Relaxed structures: P-6m2 NbN(10-10) on Fm-3m AgBr(100)

2 cells of NbN(10-10) on 1 of AgBr(100), with [1-21-3] along [011]; the film is strained by −0.1% and −2.6% in the plane and +0.8% along its normal. The learned potential PET-MAD placed the film on the substrate, for up to three pairs of terminations. DFT then relaxed up to 6 Å on each side of the interface, with the rest of the substrate held and the rest of the film rigid, and the same atoms of each slab alone.

The interface (8 Ag, 8 Br, 10 N and 10 Nb atoms), relaxed in r2SCAN+rVV10:
36
Lattice="4.0586 0 0 0 4.0586 0 0 0 48" pbc="T T F"
Br 4.055 0.018 7.047
Ag 2.028 2.046 7.345
Ag 0.006 0.01 9.905
Br 2.035 2.041 10.119
Br 0 0 12.937
Ag 2.029 2.029 12.937
Ag 0 0 15.807
Br 2.029 2.029 15.807
Br 0 0 18.677
Ag 2.029 2.029 18.677
Ag 0 0 21.547
Br 2.029 2.029 21.547
Ag 2.025 1.985 24.396
Br 4.054 4.017 24.411
Br 2.021 1.973 27.226
Ag 4.05 4.001 27.311
N 4.043 1.968 30.021
N 2.013 3.997 30.021
Nb 2.013 1.968 30.601
Nb 4.043 3.997 30.646
N 0.999 0.954 32.394
N 3.027 2.982 32.394
Nb 3.028 0.953 33.25
Nb 0.999 2.982 33.25
N 4.042 1.968 34.972
N 2.013 3.998 34.972
Nb 2.011 1.969 35.837
Nb 4.04 3.999 35.837
N 0.994 0.956 37.547
N 3.023 2.986 37.547
Nb 3.023 0.956 38.421
Nb 0.994 2.985 38.421
N 4.04 1.97 40.102
N 2.01 4 40.102
Nb 2.012 1.975 40.986
Nb 4.042 4.004 40.986

The slab of Fm-3m AgBr(100) alone (8 Ag and 8 Br atoms), relaxed in r2SCAN+rVV10:
16
Lattice="4.0586 0 0 0 4.0586 0 0 0 33.6" pbc="T T F"
Br 4.055 0.018 6.594
Ag 2.028 2.046 6.892
Ag 0.006 0.01 9.452
Br 2.035 2.041 9.666
Br 0 0 12.484
Ag 2.029 2.029 12.484
Ag 0 0 15.354
Br 2.029 2.029 15.354
Br 0 0 18.224
Ag 2.029 2.029 18.224
Ag 0 0 21.094
Br 2.029 2.029 21.094
Br 4.048 0 23.921
Ag 2.01 2.011 24.107
Ag 0.138 0.564 26.638
Br 2.139 2.499 26.966

The strained slab of P-6m2 NbN(10-10) alone (10 N and 10 Nb atoms), relaxed in r2SCAN+rVV10:
20
Lattice="4.0586 0 0 0 4.0586 0 0 0 24" pbc="T T F"
N 4.039 1.971 6.509
N 2.009 4 6.509
Nb 2.009 1.972 7.126
Nb 4.038 4.001 7.126
N 0.995 0.956 8.891
N 3.024 2.986 8.891
Nb 3.024 0.956 9.752
Nb 0.995 2.985 9.752
N 4.039 1.971 11.476
N 2.009 4.001 11.476
Nb 2.007 1.972 12.341
Nb 4.036 4.002 12.341
N 0.99 0.959 14.051
N 3.019 2.989 14.051
Nb 3.02 0.959 14.925
Nb 0.99 2.988 14.925
N 4.036 1.973 16.606
N 2.006 4.003 16.606
Nb 2.009 1.978 17.49
Nb 4.038 4.007 17.49
